Relaxed structures: Im-3m Li(111) on P3112 V6C5(0001)

1 cell of Li(111) on 1 of V6C5(0001), with [01-1] along [11-20]; the film is strained by +3.3% and +3.3% in the plane and −1.1% along its normal. The learned potential PET-MAD placed the film on the substrate, for up to three pairs of terminations. DFT then relaxed up to 6 Å on each side of the interface, with the rest of the substrate held and the rest of the film rigid, and the same atoms of each slab alone.

The interface (C15Li12V18), relaxed in r2SCAN+rVV10:
45
Lattice="5.0746 0 0 -2.5373 4.3947 0 0 0 38.4" pbc="T T F"
C 1.678 1.011 6.995
V 3.241 0.992 8.094
V -1.624 4.042 8.092
V 0.9 2.354 8.195
C -0.002 0.986 9.203
C 2.537 2.451 9.203
C 0 3.914 9.192
V 1.753 0.875 10.44
V -0.956 2.45 10.354
V 1.745 4.01 10.354
C 3.393 0.968 11.593
C -1.685 3.898 11.594
V -0.07 0.863 12.811
V 2.672 2.443 12.799
V -0.061 4.011 12.884
C 1.692 0.977 13.977
C -0.824 2.454 13.977
C 1.673 3.896 13.977
V 0.906 2.336 15.07
V -1.825 3.903 15.143
V 3.452 1.092 15.155
C 0.001 0.986 16.358
C 2.531 2.446 16.358
V 1.627 1.083 17.596
V -0.911 2.337 17.607
V 1.82 3.908 17.556
C 3.367 0.978 18.745
C 0.829 2.447 18.741
C -1.683 3.908 18.75
V 0.091 3.909 19.776
V -0.074 0.881 19.868
V 2.463 2.544 19.87
C 1.697 3.915 21.134
Li -1.502 3.903 22.039
Li 3.293 1.118 22.056
Li 0.717 2.334 22.052
Li 1.733 3.905 23.739
Li 1.716 0.985 24.686
Li -0.809 2.448 25.25
Li 1.721 3.912 26.653
Li 1.72 0.987 27.522
Li -0.819 2.456 28.627
Li 1.717 3.922 29.681
Li 1.712 0.997 30.327
Li -0.825 2.463 31.564

The strained slab of Im-3m Li(111) alone (Li12), relaxed in r2SCAN+rVV10:
12
Lattice="5.0746 0 0 -2.5373 4.3947 0 0 0 24" pbc="T T F"
Li 1.706 3.934 6.564
Li 1.712 1.003 7.784
Li -0.825 2.463 8.428
Li 1.711 3.931 9.532
Li 1.714 0.996 10.595
Li -0.83 2.464 11.456
Li 1.709 3.925 12.524
Li 1.709 1 13.394
Li -0.831 2.469 14.498
Li 1.706 3.935 15.553
Li 1.701 1.01 16.199
Li -0.837 2.476 17.436
